Relaxed point defects in Bi2GeS4 (R-3m)

Each is one defect in a periodic cell, named by the atoms that it adds and removes. Nearby atoms may have rearranged, and its site needn't be the most stable one. Unless it was free, the lattice is the bulk crystal's, which may come from another functional.

P in place of one S atom (Bi14Ge7PS27, charge -1), relaxed in r2SCAN+rVV10:
49
Lattice="-9.8986 3.429 0 -1.9797 10.287 0 0 -4.572 -12.516" pbc="T T T"
Ge -7.881 2.31 -12.494
Ge -9.913 5.651 -12.486
Ge -5.987 5.739 -12.483
S -5.989 3.41 -11.081
S -9.895 3.506 -11.08
S -7.863 6.823 -11.087
S -7.911 -0.007 -11.027
S -3.951 0.002 -11.021
S -1.971 3.425 -11.028
S -3.969 6.871 -11.03
Bi -1.973 1.128 -9.121
Bi -5.934 1.161 -9.132
Bi -7.919 4.576 -9.107
Bi -5.962 8.007 -9.123
Bi -9.902 1.063 -9.009
Bi -3.892 4.613 -9.016
Bi -9.966 8.045 -9.009
S -2.003 -1.141 -7.626
S -7.883 2.306 -7.623
S -3.938 2.279 -7.632
S -9.893 5.692 -7.615
S -5.948 5.738 -7.624
S -7.898 9.19 -7.63
P -1.973 5.72 -7.461
S -3.986 -0.008 -4.899
S -9.918 3.411 -4.902
S -5.954 3.423 -4.904
S -2.002 3.413 -4.914
S -7.936 6.87 -4.906
S -3.975 6.857 -4.905
S -9.902 10.271 -4.92
Bi -5.946 1.139 -3.425
Bi -1.986 1.139 -3.412
Bi -7.922 4.568 -3.413
Bi -3.962 4.569 -3.417
Bi -9.902 7.998 -3.427
Bi -5.949 7.999 -3.412
Bi -1.985 7.997 -3.412
S -7.929 2.343 -1.542
S -3.973 2.29 -1.533
S -9.944 5.695 -1.545
S -5.95 5.714 -1.533
S -2 5.704 -1.531
S -7.934 9.135 -1.541
S -3.926 9.11 -1.545
Ge -5.976 3.409 -0.009
Ge -1.971 3.403 -0.009
Ge -3.958 6.884 -0.012
Ge -11.873 13.706 -0.013

P in place of one S atom (Bi14Ge7PS27, charge +1), loosely relaxed in r2SCAN+rVV10:
49
Lattice="-9.8986 3.429 0 -1.9797 10.287 0 0 -4.572 -12.516" pbc="T T T"
Ge -1.967 -1.169 -12.506
Ge -5.668 5.718 -12.513
Ge -6.087 -1.039 -12.432
Ge -3.952 2.238 -12.448
Ge -10.144 5.61 -12.373
S -7.872 0.02 -11.052
S -3.998 0.038 -10.994
S -1.954 3.34 -11.05
S -5.912 3.397 -11.027
S -10.03 3.522 -10.981
S -4.003 6.893 -11.02
S -8.161 7.042 -10.757
Bi -5.951 1.177 -9.092
Bi -2.016 1.166 -9.11
Bi -7.974 4.535 -9.149
Bi -5.976 8.003 -9.1
Bi -9.852 7.984 -8.974
Bi -9.999 1.097 -8.821
Bi -3.968 4.655 -8.828
S -2.023 -1.076 -7.571
S -7.95 2.329 -7.589
S -4.028 2.317 -7.567
S -9.872 5.708 -7.617
S -6.032 5.711 -7.604
S -7.905 9.165 -7.588
P -2.246 5.876 -7.028
S -3.518 6.596 -5.481
S -4.017 0.004 -4.879
S -9.852 3.4 -4.916
S -5.905 3.398 -4.871
S -1.965 3.353 -4.907
S -7.958 6.902 -4.928
S -9.84 10.317 -4.875
Bi -3.855 4.494 -3.496
Bi -6.008 8.016 -3.49
Bi -1.9 7.97 -3.531
Bi -1.943 1.107 -3.38
Bi -7.907 4.558 -3.404
Bi -9.865 7.99 -3.398
Bi -5.877 1.163 -3.343
S -7.69 8.963 -1.752
S -3.883 2.341 -1.609
S -8.055 2.373 -1.589
S -9.924 5.678 -1.53
S -5.991 5.704 -1.457
S -1.995 5.713 -1.492
S -4.009 9.229 -1.431
Ge -9.854 3.482 -0.081
Ge -7.723 6.794 -0.005

P in place of one S atom (Bi14Ge7PS27, atomic moments summing to 0.6 μB), loosely relaxed in r2SCAN+rVV10:
49
Lattice="-9.8986 3.429 0 -1.9797 10.287 0 0 -4.572 -12.516" pbc="T T T"
Ge -1.972 -1.179 -12.506
Ge -3.967 2.239 -12.469
Ge -5.731 5.689 -12.494
Ge -6.089 -1.131 -12.406
Ge -10.069 5.629 -12.372
S -5.899 3.407 -11.062
S -7.872 -0.026 -11.039
S -3.995 0.038 -11.001
S -1.915 3.355 -11.047
S -9.998 3.532 -11.002
S -4.025 6.901 -11.005
S -8.09 6.985 -10.873
Bi -5.964 1.176 -9.091
Bi -2.015 1.158 -9.121
Bi -7.977 4.573 -9.146
Bi -6.015 8.001 -9.121
Bi -9.975 8.038 -8.975
Bi -9.998 1.08 -8.839
Bi -3.932 4.668 -8.843
S -2.05 -1.085 -7.588
S -7.944 2.337 -7.603
S -4.011 2.31 -7.581
S -9.883 5.714 -7.63
S -6.027 5.731 -7.607
S -7.95 9.184 -7.615
P -2.233 5.873 -7.079
S -3.576 6.638 -5.358
S -4.022 0.011 -4.859
S -9.857 3.399 -4.901
S -5.911 3.392 -4.862
S -1.955 3.363 -4.891
S -7.933 6.898 -4.912
S -9.838 10.31 -4.861
Bi -3.859 4.522 -3.478
Bi -5.948 7.989 -3.474
Bi -1.933 7.958 -3.505
Bi -1.95 1.11 -3.364
Bi -7.904 4.557 -3.405
Bi -9.849 7.991 -3.389
Bi -5.881 1.155 -3.33
S -7.703 8.975 -1.7
S -3.883 2.33 -1.595
S -8.045 2.391 -1.555
S -9.918 5.678 -1.521
S -5.969 5.734 -1.479
S -1.983 5.701 -1.517
S -4.005 9.202 -1.458
Ge -9.839 3.464 -0.065
Ge -7.714 6.836 -0.037

One interstitial H atom (Bi14Ge7HS28, charge +1), loosely relaxed in r2SCAN+rVV10:
50
Lattice="-9.8986 3.429 0 -1.9797 10.287 0 0 -4.572 -12.516" pbc="T T T"
Ge -0.008 -4.552 -12.483
Ge -5.902 -1.11 -12.491
Ge -3.933 2.264 -12.494
S -7.9 0.019 -11.033
S -3.948 0.028 -11.034
S -5.882 3.437 -10.983
S -1.973 3.467 -11.026
S -7.892 6.913 -10.994
S -3.926 6.872 -11.04
S -9.893 3.329 -10.903
Bi -9.889 1.323 -9.181
Bi -5.942 1.156 -9.107
Bi -1.98 1.199 -9.103
Bi -3.998 4.549 -9.141
Bi -7.877 4.617 -9.123
Bi -9.826 7.979 -9.141
Bi -5.918 8.022 -9.09
S -1.938 -1.071 -7.637
S -7.906 2.346 -7.645
S -3.962 2.313 -7.62
S -9.863 5.744 -7.638
S -5.913 5.745 -7.621
S -7.883 9.144 -7.624
S -1.94 5.633 -7.54
H -1.944 4.713 -6.496
S -3.939 -0.018 -4.898
S -9.897 3.421 -4.906
S -5.932 3.441 -4.908
S -1.983 3.437 -4.878
S -7.925 6.842 -4.9
S -3.962 6.842 -4.904
S -9.884 10.275 -4.895
Bi -7.907 4.578 -3.457
Bi -5.911 1.144 -3.427
Bi -1.958 1.09 -3.4
Bi -3.956 4.584 -3.416
Bi -9.871 8.014 -3.384
Bi -5.934 8 -3.414
Bi -1.967 7.984 -3.436
S -7.909 2.219 -1.491
S -3.934 2.276 -1.493
S -9.873 5.724 -1.488
S -5.953 5.72 -1.496
S -1.958 5.74 -1.503
S -7.917 9.166 -1.522
S -3.971 9.184 -1.534
Ge -7.903 6.788 -0.052
Ge -9.895 10.413 -0.104
Ge -1.985 3.392 -0.013
Ge -5.893 10.309 -0.038

One interstitial H atom (Bi14Ge7HS28, charge -1), loosely relaxed in r2SCAN+rVV10:
50
Lattice="-9.8986 3.429 0 -1.9797 10.287 0 0 -4.572 -12.516" pbc="T T T"
Ge -0.124 -4.516 -12.51
Ge -5.918 -1.182 -12.468
Ge -1.996 -1.167 -12.507
Ge -9.829 5.865 -12.494
S -7.885 0.006 -11.076
S -3.941 -0.005 -11.065
S -9.881 3.399 -11.065
S -5.977 3.445 -11.063
S -1.941 3.453 -11.071
S -3.946 6.847 -11.066
S -7.931 6.916 -11.043
Bi -5.944 1.147 -9.198
Bi -9.886 1.161 -9.184
Bi -1.937 1.186 -9.188
Bi -3.973 4.55 -9.182
Bi -7.907 4.562 -9.185
Bi -9.927 8.043 -9.165
Bi -5.924 8.001 -8.19
S -7.902 2.286 -7.72
S -3.919 2.264 -7.704
S -2.039 5.728 -7.688
S -9.873 5.766 -7.694
S -1.654 -0.942 -7.583
S -5.933 5.349 -7.557
S -8.195 9.343 -7.565
H -5.917 7.992 -6.367
S -3.962 0.022 -4.888
S -9.862 3.424 -4.869
S -5.973 3.385 -4.887
S -1.988 3.441 -4.931
S -7.974 6.82 -4.866
S -3.928 6.833 -4.873
S -9.952 10.295 -4.86
Bi -5.958 1.145 -3.401
Bi -1.972 1.147 -3.423
Bi -7.913 4.549 -3.387
Bi -3.951 4.557 -3.428
Bi -9.933 7.988 -3.406
Bi -5.94 8.01 -3.413
Bi -1.98 7.998 -3.369
S -7.884 2.248 -1.521
S -3.946 2.264 -1.525
S -9.925 5.726 -1.534
S -5.913 5.732 -1.534
S -2.041 5.692 -1.531
S -7.902 9.126 -1.539
S -4.008 9.205 -1.545
Ge -3.95 6.682 -0.026
Ge -7.911 6.905 -0.029
Ge -5.929 10.311 -0.028

One interstitial Li atom (Bi32Ge16LiS64, charge +1), relaxed in r2SCAN+rVV10:
113
Lattice="7.9189 -4.572 -12.516 0 9.144 -12.516 7.9189 4.572 12.516" pbc="T T T"
S 7.912 4.566 -20.141
S 7.929 2.299 -17.402
S 5.953 5.724 -17.403
S 9.965 5.759 -17.336
Bi 7.919 0 -15.935
Bi 5.944 3.43 -15.921
Bi 9.91 3.414 -15.922
Bi 3.964 6.856 -15.937
Bi 7.912 6.872 -15.922
Bi 11.881 6.854 -15.657
S 7.903 -2.288 -14.036
S 5.935 1.145 -14.024
S 9.893 1.156 -14.036
S 11.871 4.55 -13.971
S 3.952 4.576 -14.025
S 7.917 4.578 -14.02
S 1.962 7.997 -14.039
S 5.942 7.999 -14.037
S 9.875 8.016 -13.969
S 13.871 8.018 -13.972
Ge 9.874 -1.129 -12.56
Ge 3.958 9.115 -12.563
Ge 5.935 -1.136 -12.516
Ge 3.959 2.286 -12.517
Ge 7.909 2.287 -12.517
Ge 5.933 5.708 -12.519
Ge 9.873 5.701 -12.474
S 7.929 -0.005 -11.014
S 5.944 3.428 -11.01
S 9.902 3.415 -10.997
S 3.961 6.861 -11.015
S 7.912 6.86 -10.998
S 11.882 6.854 -11
Bi 7.903 -2.299 -9.11
Bi 5.936 1.143 -9.114
Bi 9.901 1.158 -9.111
Bi 3.952 4.575 -9.115
Bi 7.909 4.571 -9.098
Bi 11.871 4.582 -9.086
Bi 1.955 7.998 -9.111
Bi 5.949 7.999 -9.112
Bi 9.901 7.995 -9.087
Bi 13.844 7.995 -9.088
S 9.964 -1.19 -7.695
S 3.954 9.219 -7.695
S 5.943 -1.152 -7.632
S 3.954 2.281 -7.643
S 7.922 2.272 -7.632
S 11.873 2.281 -7.625
S 1.977 5.719 -7.632
S 5.928 5.72 -7.633
S 9.889 5.707 -7.612
S 13.856 5.706 -7.614
S 7.912 9.138 -7.625
S 11.873 9.14 -7.613
S 3.963 0.004 -4.905
S 7.924 0.006 -4.893
S 1.979 3.437 -4.904
S 5.947 3.437 -4.906
S 9.907 3.424 -4.886
S 13.858 3.424 -4.886
S 3.962 6.863 -4.893
S 7.914 6.871 -4.887
S 11.882 6.863 -4.875
S 9.892 10.295 -4.886
S 11.881 -0.075 -4.824
S 5.872 10.333 -4.823
Bi 1.992 1.148 -3.43
Bi 5.936 1.148 -3.431
Bi 9.886 1.144 -3.406
Bi 13.88 1.145 -3.407
Bi 3.964 4.562 -3.432
Bi 7.926 4.572 -3.42
Bi 11.883 4.569 -3.403
Bi 5.935 7.985 -3.407
Bi 9.9 8 -3.405
Bi 7.933 11.442 -3.408
S 3.954 2.289 -1.518
S 7.923 2.284 -1.521
S 11.874 2.282 -1.503
S 5.933 5.728 -1.521
S 9.891 5.716 -1.508
S 7.907 9.149 -1.505
Ge 7.918 0 -0.001
Ge 11.877 0.028 0.044
Ge 5.963 3.443 -0.045
Ge 9.903 3.435 0
Ge 3.958 6.858 -0.001
Ge 7.926 6.857 -0.002
Ge 5.961 10.273 0.041
Ge 9.9 10.279 -0.003
S 1.964 1.125 1.453
S 5.961 1.128 1.45
S 9.893 1.144 1.519
S 13.873 1.146 1.52
S 3.965 4.594 1.452
S 7.918 4.566 1.501
S 11.883 4.567 1.507
S 5.943 7.988 1.518
S 9.901 7.998 1.505
S 7.932 11.432 1.518
Bi 3.954 2.29 3.136
Bi 7.922 2.272 3.403
Bi 11.871 2.288 3.418
Bi 5.925 5.73 3.404
Bi 9.891 5.713 3.402
Bi 7.916 9.144 3.417
S 5.87 3.384 4.817
S 9.882 3.419 4.884
S 7.906 6.844 4.884
Li 3.961 2.284 6.253
S 7.924 4.578 7.623
Ge 7.917 4.572 12.515

One interstitial Al atom (AlBi14Ge7S28, charge +3), loosely relaxed in r2SCAN+rVV10:
50
Lattice="-9.8986 3.429 0 -1.9797 10.287 0 0 -4.572 -12.516" pbc="T T T"
S -7.911 6.852 -11.063
S -7.928 0.006 -11.044
S -3.883 0.048 -10.95
S -9.895 3.442 -11.046
S -3.944 6.856 -11.044
S -5.908 3.314 -10.931
S -2.057 3.486 -10.913
Bi -7.936 4.509 -9.263
Bi -9.943 8.071 -9.266
Bi -2.079 1.066 -9.194
Bi -5.954 1.279 -9.18
Bi -3.84 4.524 -9.18
Bi -5.866 8.021 -9.244
Bi -9.903 1.151 -9.07
S -7.914 2.33 -7.657
S -3.95 2.283 -7.668
S -1.998 -1.148 -7.643
S -1.931 5.716 -7.649
S -9.739 5.811 -7.607
S -6.092 5.798 -7.582
S -7.879 8.968 -7.574
Al -7.916 6.86 -6.781
S -3.923 -0.029 -4.909
S -9.876 3.412 -4.903
S -5.977 3.388 -4.92
S -2.013 3.456 -4.925
S -3.981 6.871 -4.902
S -9.928 10.262 -4.912
S -7.937 6.852 -4.587
Bi -5.922 1.094 -3.479
Bi -1.959 1.176 -3.481
Bi -4.002 4.57 -3.472
Bi -1.982 8.004 -3.446
Bi -7.906 4.389 -3.323
Bi -10.065 8.087 -3.328
Bi -5.794 8.078 -3.307
S -3.965 2.249 -1.483
S -7.884 2.286 -1.49
S -9.896 5.707 -1.477
S -5.929 5.718 -1.471
S -2.029 5.693 -1.506
S -7.973 9.146 -1.476
S -3.952 9.15 -1.502
Ge -6.004 3.395 -0.064
Ge -1.962 3.403 -0.052
Ge -7.949 6.821 -0.075
Ge -4.007 6.876 -0.061
Ge -5.928 10.44 -0.06
Ge -9.878 3.511 -0.015
Ge -9.786 10.166 -0.018

One interstitial Al atom (AlBi14Ge7S28, charge +1), loosely relaxed in r2SCAN+rVV10:
50
Lattice="-9.8986 3.429 0 -1.9797 10.287 0 0 -4.572 -12.516" pbc="T T T"
Ge -7.812 2.19 -12.499
Ge -6.117 5.642 -12.48
Ge -10.043 5.805 -12.456
Ge -5.921 -1.299 -12.411
Ge -9.759 -1.082 -12.443
Al -1.976 -1.152 -11.523
S -3.873 -0.106 -10.858
S -7.957 0.005 -10.877
S -9.985 3.369 -10.883
S -5.971 3.42 -10.898
S -1.937 3.399 -10.906
S -7.902 6.882 -10.898
S -3.961 6.969 -10.854
Bi -5.961 1.155 -8.996
Bi -3.987 4.55 -9
Bi -7.893 4.556 -8.982
Bi -9.909 8.002 -9.019
Bi -9.881 1.101 -8.902
Bi -1.952 1.186 -8.911
Bi -5.982 7.996 -8.879
S -1.975 -1.121 -7.468
S -7.857 2.292 -7.492
S -3.99 2.323 -7.52
S -5.94 5.63 -7.482
S -9.834 5.737 -7.508
S -2 5.667 -7.505
S -7.957 9.187 -7.488
S -1.97 3.451 -5.152
S -3.98 0.009 -4.882
S -5.901 3.37 -4.896
S -9.862 3.499 -4.928
S -7.905 6.865 -4.883
S -3.972 6.873 -4.877
S -9.971 10.279 -4.909
Bi -1.952 1.217 -3.604
Bi -3.914 4.559 -3.571
Bi -9.936 7.995 -3.577
Bi -5.947 1.098 -3.393
Bi -7.862 4.597 -3.417
Bi -2.002 8.059 -3.408
Bi -5.936 8.015 -3.298
S -9.664 5.545 -1.457
S -5.876 5.752 -1.497
S -2.01 6.01 -1.47
S -7.934 9.086 -1.471
S -4 9.167 -1.476
S -4.215 2.144 -1.416
S -7.938 2.304 -1.395
Ge -1.988 3.4 -1.413
Ge -3.948 7.03 -0.06

One interstitial Al atom (AlBi14Ge7S28, charge +2, atomic moments summing to 0.6 μB), relaxed in r2SCAN+rVV10:
50
Lattice="-9.8986 3.429 0 -1.9797 10.287 0 0 -4.572 -12.516" pbc="T T T"
Ge -6.065 5.614 -12.507
Ge -5.966 -1.257 -12.418
Ge -9.771 -1.121 -12.448
Ge -9.988 5.823 -12.437
Al -1.973 -1.15 -11.329
S -5.959 3.449 -10.978
S -7.91 -0.016 -10.934
S -1.938 3.432 -10.932
S -7.935 6.872 -10.942
S -3.89 -0.084 -10.827
S -9.973 3.39 -10.826
S -3.949 6.945 -10.823
Bi -5.939 1.158 -8.974
Bi -7.9 4.562 -8.962
Bi -3.973 4.559 -8.959
Bi -9.902 8.005 -9.04
Bi -9.846 1.086 -8.867
Bi -1.953 1.22 -8.882
Bi -6.002 7.985 -8.855
S -1.968 -1.129 -7.494
S -7.85 2.301 -7.479
S -3.995 2.326 -7.481
S -5.938 5.643 -7.466
S -1.984 5.646 -7.48
S -9.822 5.754 -7.495
S -7.966 9.205 -7.492
S -1.989 3.416 -5.011
S -9.885 3.454 -4.958
S -3.996 -0.013 -4.924
S -5.945 3.388 -4.936
S -7.907 6.855 -4.914
S -3.978 6.885 -4.927
S -9.936 10.286 -4.931
Bi -1.978 1.118 -3.565
Bi -3.986 4.588 -3.566
Bi -9.891 8.008 -3.552
Bi -7.904 4.584 -3.465
Bi -2.002 8.022 -3.462
Bi -5.935 1.121 -3.448
Bi -5.942 8.006 -3.346
S -2.023 5.877 -1.555
S -4.067 2.255 -1.547
S -9.786 5.592 -1.543
S -5.929 5.761 -1.488
S -7.902 9.115 -1.48
S -4 9.123 -1.473
S -7.934 2.293 -1.398
Ge -1.969 3.438 -1.192
Ge -3.985 7.003 -0.053
Ge -7.79 6.806 -0.013

One interstitial Fe atom (Bi14FeGe7S28, charge +2, atomic moments summing to 3.8 μB), relaxed in r2SCAN+rVV10:
50
Lattice="-9.8986 3.429 0 -1.9797 10.287 0 0 -4.572 -12.516" pbc="T T T"
Ge -5.939 5.674 -12.496
Ge -7.966 2.197 -12.402
Ge -3.956 2.262 -12.387
S -7.98 0.082 -10.977
S -3.959 0.096 -11.049
S -9.828 3.439 -11.025
S -5.909 3.382 -11.012
S -7.925 6.745 -11.042
S -3.918 6.754 -11.04
S -2.037 3.374 -10.887
Bi -5.948 8.004 -9.393
Bi -9.876 1.084 -9.072
Bi -2.041 1.126 -9.074
Bi -5.925 1.159 -9.081
Bi -7.955 4.579 -9.075
Bi -3.916 4.564 -9.099
Bi -9.89 7.934 -9.11
S -5.941 5.872 -7.668
S -7.811 9.068 -7.669
S -2.106 -1.248 -7.622
S -7.919 2.264 -7.618
S -3.945 2.275 -7.6
S -9.908 5.722 -7.616
S -1.92 5.683 -7.625
Fe -5.935 7.989 -6.268
S -3.959 -0.183 -4.87
S -9.893 3.391 -4.931
S -5.953 3.398 -4.94
S -1.979 3.405 -4.924
S -7.789 6.935 -4.919
S -4.072 6.912 -4.875
S -9.948 10.281 -4.919
Bi -1.943 1.101 -3.469
Bi -7.857 4.549 -3.469
Bi -3.973 4.516 -3.459
Bi -9.913 8.023 -3.473
Bi -5.986 1.113 -3.436
Bi -1.986 8.035 -3.434
Bi -5.926 7.965 -3.148
S -7.869 2.312 -1.656
S -1.922 5.606 -1.559
S -3.986 2.332 -1.54
S -5.94 5.584 -1.499
S -9.966 5.671 -1.514
S -7.98 9.199 -1.505
S -3.927 9.202 -1.5
Ge -5.918 3.429 -0.165
Ge -1.958 3.479 -0.152
Ge -0.095 0.1 -0.036
Ge -9.803 10.137 0

One interstitial Fe atom (Bi14FeGe7S28, charge +4, atomic moments summing to 3.7 μB), loosely relaxed in r2SCAN+rVV10:
50
Lattice="-9.8986 3.429 0 -1.9797 10.287 0 0 -4.572 -12.516" pbc="T T T"
S -7.933 -0.008 -11.054
S -7.887 6.871 -11.081
S -3.989 6.867 -11.063
S -9.868 3.45 -11.043
S -3.863 0.047 -10.947
S -5.896 3.291 -10.921
S -2.097 3.497 -10.913
Bi -7.923 4.518 -9.252
Bi -9.944 8.048 -9.3
Bi -2.065 1.08 -9.16
Bi -5.875 8.03 -9.237
Bi -5.951 1.244 -9.137
Bi -3.85 4.536 -9.133
Bi -9.899 1.142 -9.032
S -2.005 -1.155 -7.634
S -3.955 2.286 -7.646
S -7.923 2.351 -7.649
S -1.891 5.704 -7.648
S -9.762 5.797 -7.63
S -6.078 5.81 -7.57
S -7.921 8.978 -7.611
Fe -7.934 6.862 -6.803
S -3.902 -0.009 -4.91
S -9.87 3.406 -4.902
S -5.977 3.396 -4.937
S -2.002 3.449 -4.916
S -3.973 6.833 -4.909
S -9.913 10.237 -4.912
S -7.967 6.892 -4.605
Bi -5.92 1.103 -3.498
Bi -1.956 1.171 -3.483
Bi -4.009 4.571 -3.487
Bi -1.98 7.987 -3.473
Bi -7.909 4.424 -3.349
Bi -10.05 8.09 -3.315
Bi -5.801 8.07 -3.338
S -3.936 2.194 -1.451
S -7.871 2.326 -1.499
S -9.879 5.702 -1.47
S -5.919 5.741 -1.474
S -2.048 5.71 -1.499
S -7.975 9.137 -1.479
S -3.974 9.116 -1.486
Ge -6.016 3.407 -0.066
Ge -7.953 6.812 -0.065
Ge -4.03 6.879 -0.062
Ge -5.929 10.438 -0.061
Ge -1.953 3.414 -0.034
Ge -9.883 3.522 -0.016
Ge -9.771 10.151 -0.03

One interstitial Fe atom (Bi14FeGe7S28, atomic moments summing to 2.4 μB), relaxed in r2SCAN+rVV10:
50
Lattice="-9.8986 3.429 0 -1.9797 10.287 0 0 -4.572 -12.516" pbc="T T T"
Ge -9.801 5.609 -12.476
Ge -7.948 2.226 -12.361
Ge -3.923 2.278 -12.356
S -7.945 0.105 -10.987
S -3.948 0.17 -11.02
S -5.922 3.401 -11.006
S -9.815 3.456 -11.034
S -3.882 6.734 -11.031
S -7.967 6.754 -11.022
S -2.049 3.379 -10.893
Bi -5.917 8.027 -9.442
Bi -9.889 1.125 -9.06
Bi -2.001 1.149 -9.06
Bi -5.924 1.166 -9.074
Bi -7.912 4.586 -9.062
Bi -3.918 4.568 -9.078
Bi -9.877 7.975 -9.098
S -5.92 5.947 -7.695
S -7.751 9.051 -7.69
S -2.142 -1.254 -7.643
S -7.933 2.276 -7.602
S -3.929 2.263 -7.579
S -1.948 5.729 -7.62
S -9.863 5.767 -7.612
Fe -5.936 7.998 -6.261
S -9.933 3.38 -4.912
S -1.96 3.445 -4.926
S -5.969 3.459 -4.949
S -7.757 6.971 -4.884
S -9.932 10.279 -4.904
S -3.976 -0.23 -4.832
S -4.125 6.954 -4.836
Bi -1.986 1.134 -3.464
Bi -5.977 1.154 -3.451
Bi -7.896 4.573 -3.467
Bi -3.971 4.553 -3.454
Bi -9.908 8.023 -3.467
Bi -2.002 8.032 -3.425
Bi -5.962 7.98 -3.083
S -7.846 2.338 -1.634
S -3.979 2.312 -1.519
S -5.946 5.547 -1.506
S -1.953 5.615 -1.539
S -9.983 5.691 -1.494
S -7.989 9.279 -1.493
S -3.92 9.257 -1.502
Ge -5.978 3.435 -0.174
Ge -1.941 3.496 -0.159
Ge -0.1 0.12 -0.045
Ge -5.946 10.293 -0.015

One interstitial Fe atom (Bi14FeGe7S28, charge +1, atomic moments summing to 3 μB), loosely relaxed in r2SCAN+rVV10:
50
Lattice="-9.8986 3.429 0 -1.9797 10.287 0 0 -4.572 -12.516" pbc="T T T"
Ge -9.793 5.566 -12.514
Ge -5.939 5.682 -12.505
Ge -7.964 2.206 -12.406
Ge -3.92 2.248 -12.385
S -7.971 0.075 -10.992
S -3.957 0.102 -11.025
S -9.825 3.428 -11.031
S -5.913 3.385 -11.017
S -7.933 6.747 -11.026
S -3.925 6.764 -11.028
S -2.021 3.357 -10.915
Bi -5.955 7.991 -9.309
Bi -5.941 1.141 -9.088
Bi -2.046 1.114 -9.057
Bi -3.93 4.546 -9.109
Bi -7.935 4.566 -9.077
Bi -9.896 7.945 -9.109
Bi -9.905 1.09 -9.043
S -5.924 5.815 -7.665
S -2.105 -1.248 -7.583
S -7.93 2.259 -7.613
S -3.953 2.268 -7.6
S -9.894 5.723 -7.62
S -1.942 5.685 -7.622
S -7.84 9.092 -7.647
Fe -5.939 7.99 -6.269
S -7.792 6.932 -4.96
S -3.975 -0.128 -4.874
S -9.906 3.389 -4.925
S -5.945 3.405 -4.942
S -1.967 3.413 -4.927
S -4.039 6.886 -4.897
S -9.931 10.279 -4.921
Bi -1.962 1.113 -3.464
Bi -3.96 4.536 -3.456
Bi -7.853 4.562 -3.487
Bi -9.884 8.016 -3.5
Bi -5.973 1.132 -3.429
Bi -1.98 8.025 -3.434
Bi -5.921 7.977 -3.233
S -7.879 2.329 -1.627
S -3.982 2.318 -1.532
S -5.94 5.578 -1.521
S -1.93 5.609 -1.547
S -9.969 5.682 -1.508
S -7.964 9.193 -1.514
S -3.931 9.206 -1.514
Ge -5.96 3.438 -0.167
Ge -1.956 3.473 -0.144
Ge -0.103 0.104 -0.032

One interstitial Fe atom (Bi14FeGe7S28, charge +3, atomic moments summing to 4.5 μB), loosely relaxed in r2SCAN+rVV10:
50
Lattice="-9.8986 3.429 0 -1.9797 10.287 0 0 -4.572 -12.516" pbc="T T T"
Ge -9.819 5.556 -12.512
Ge -5.937 5.667 -12.499
Ge -7.969 2.189 -12.379
Ge -3.978 2.267 -12.388
S -3.966 0.112 -11.064
S -7.991 0.084 -10.969
S -9.828 3.447 -11.017
S -5.906 3.369 -11.007
S -7.948 6.736 -11.05
S -3.896 6.737 -11.047
S -2.03 3.387 -10.851
Bi -5.945 8.01 -9.499
Bi -9.865 1.071 -9.059
Bi -2.045 1.135 -9.07
Bi -5.921 1.168 -9.069
Bi -7.969 4.573 -9.068
Bi -3.905 4.573 -9.087
Bi -9.894 7.924 -9.098
S -5.947 5.947 -7.69
S -7.736 9.029 -7.682
S -2.16 -1.276 -7.644
S -7.917 2.269 -7.609
S -3.95 2.278 -7.597
S -9.914 5.712 -7.609
S -1.92 5.68 -7.611
Fe -5.925 7.985 -6.268
S -3.954 -0.258 -4.852
S -9.883 3.4 -4.937
S -5.949 3.396 -4.944
S -1.98 3.398 -4.932
S -7.738 6.965 -4.901
S -4.15 6.952 -4.862
S -9.952 10.285 -4.932
Bi -1.929 1.104 -3.476
Bi -7.853 4.548 -3.476
Bi -3.976 4.502 -3.469
Bi -9.926 8.035 -3.486
Bi -5.997 1.106 -3.449
Bi -1.98 8.045 -3.443
Bi -5.932 7.963 -3.042
S -7.874 2.298 -1.693
S -3.987 2.344 -1.551
S -1.912 5.601 -1.569
S -5.933 5.569 -1.483
S -9.967 5.664 -1.521
S -7.999 9.217 -1.494
S -3.913 9.212 -1.49
Ge -5.899 3.421 -0.164
Ge -1.951 3.488 -0.176
Ge -0.08 0.117 -0.029

One interstitial Zn atom (Bi14Ge7S28Zn, charge +2), relaxed in r2SCAN+rVV10:
50
Lattice="-9.8986 3.429 0 -1.9797 10.287 0 0 -4.572 -12.516" pbc="T T T"
S -7.918 0.009 -11.067
S -9.898 3.436 -11.063
S -7.912 6.847 -11.083
S -3.944 6.846 -11.065
S -3.904 0.059 -11.007
S -5.904 3.34 -10.985
S -2.049 3.463 -10.972
Bi -7.928 4.528 -9.26
Bi -5.887 8.023 -9.251
Bi -9.936 8.05 -9.267
Bi -2.046 1.096 -9.2
Bi -5.949 1.245 -9.199
Bi -3.869 4.534 -9.193
Bi -9.896 1.147 -9.101
S -1.99 -1.145 -7.673
S -7.91 2.32 -7.678
S -3.951 2.283 -7.685
S -1.936 5.713 -7.673
S -9.803 5.772 -7.687
S -6.018 5.779 -7.675
S -7.89 9.052 -7.672
Zn -7.912 6.877 -6.812
S -3.94 -0.039 -4.929
S -9.883 3.409 -4.928
S -5.973 3.4 -4.938
S -2.006 3.449 -4.943
S -3.987 6.866 -4.922
S -9.922 10.26 -4.933
S -7.932 6.85 -4.595
Bi -5.93 1.101 -3.49
Bi -1.967 1.162 -3.494
Bi -3.993 4.571 -3.481
Bi -1.983 8 -3.465
Bi -10.032 8.071 -3.351
Bi -7.906 4.42 -3.345
Bi -5.821 8.056 -3.329
S -7.891 2.27 -1.512
S -3.963 2.256 -1.518
S -9.908 5.704 -1.504
S -5.942 5.703 -1.499
S -2.024 5.691 -1.522
S -7.966 9.153 -1.503
S -3.94 9.171 -1.525
Ge -5.998 3.413 -0.079
Ge -1.967 3.429 -0.067
Ge -7.941 6.814 -0.074
Ge -5.917 10.42 -0.07
Ge -9.906 3.484 -0.038
Ge -3.984 6.871 -0.026
Ge -9.801 10.191 -0.041
